Relaxed surfaces of Sc2Al7Ta4 (R-3m)

Miller indices refer to the conventional cell with roughly a = 5.2 Å, c = 28.5 Å. A slab's termination, or an adsorbate's site, needn't be the most stable one. Unless it was free, the lattice is the bulk crystal's, which may come from another functional.

A (0001) slab (7 Al, 2 Sc and 4 Ta atoms), relaxed in RPBE with the first 7 atoms held:
13
Lattice="5.2586 0 0 -2.6293 4.554 0 0 0 22.7113" pbc="T T F"
Sc 0 0 6.363
Al 2.629 1.518 6.56
Sc 0 3.036 7.433
Al 1.303 0.752 9.091
Al 3.955 0.752 9.091
Al 2.629 3.049 9.091
Ta 0 3.036 10.294
Ta 0 0 11.515
Ta 2.629 1.518 11.471
Ta 0 3.036 12.88
Al 1.319 0.761 13.967
Al 3.94 0.761 13.967
Al 2.629 3.031 13.967

A (0001) slab (7 Al, 2 Sc and 4 Ta atoms), relaxed in RPBE with the first 7 atoms held:
13
Lattice="5.2586 0 0 -2.6293 4.554 0 0 0 22.7113" pbc="T T F"
Al 1.32 0.762 6.196
Al 3.938 0.762 6.196
Al 2.629 3.029 6.196
Ta 0 3.036 7.317
Ta 0 0 8.622
Ta 2.629 1.518 8.699
Ta 0 3.036 9.917
Al 1.305 0.754 11.126
Al 3.953 0.754 11.126
Al 2.629 3.047 11.126
Sc 0 3.036 12.784
Al 2.629 1.518 13.661
Sc 0 0 13.859

A (0001) slab with H added as an adsorbate (7 Al, 1 H, 2 Sc and 4 Ta atoms), relaxed in RPBE with the first 7 atoms held:
14
Lattice="5.2586 0 0 -2.6293 4.554 0 0 0 22.7113" pbc="T T F"
Al 1.32 0.762 6.196
Al 3.938 0.762 6.196
Al 2.629 3.029 6.196
Ta 0 3.036 7.317
Ta 0 0 8.622
Ta 2.629 1.518 8.699
Ta 0 3.036 9.917
Al 1.294 0.749 11.111
Al 3.942 0.749 11.116
Al 2.631 3.04 11.133
Sc 0.011 3.044 12.787
Al 2.536 1.455 13.63
Sc 5.193 0.074 13.84
H -1 1.898 14.251

A (0001) slab with H added as an adsorbate (7 Al, 1 H, 2 Sc and 4 Ta atoms), relaxed in RPBE with the first 7 atoms held:
14
Lattice="5.2586 0 0 -2.6293 4.554 0 0 0 22.7113" pbc="T T F"
Al 1.32 0.762 6.196
Al 3.938 0.762 6.196
Al 2.629 3.029 6.196
Ta 0 3.036 7.317
Ta 0 0 8.622
Ta 2.629 1.518 8.699
Ta 0 3.036 9.917
Al 1.31 0.76 11.128
Al 3.948 0.76 11.128
Al 2.629 3.061 11.107
Sc 0 3.013 12.781
Al 2.629 1.644 13.629
Sc 0 0.026 13.851
H 0 4.497 14.31

A (0001) slab with H added as an adsorbate (7 Al, 1 H, 2 Sc and 4 Ta atoms), relaxed in RPBE with the first 7 atoms held:
14
Lattice="5.2586 0 0 -2.6293 4.554 0 0 0 22.7113" pbc="T T F"
Sc 0 0 6.363
Al 2.629 1.518 6.56
Sc 0 3.036 7.433
Al 1.303 0.752 9.091
Al 3.955 0.752 9.091
Al 2.629 3.049 9.091
Ta 0 3.036 10.294
Ta 2.638 1.523 11.464
Ta 2.626 4.552 11.528
Ta -0.054 3.005 12.913
Al 3.906 0.704 13.902
Al 1.315 0.759 13.925
Al 2.563 3.031 13.902
H -1.009 2.453 14.578
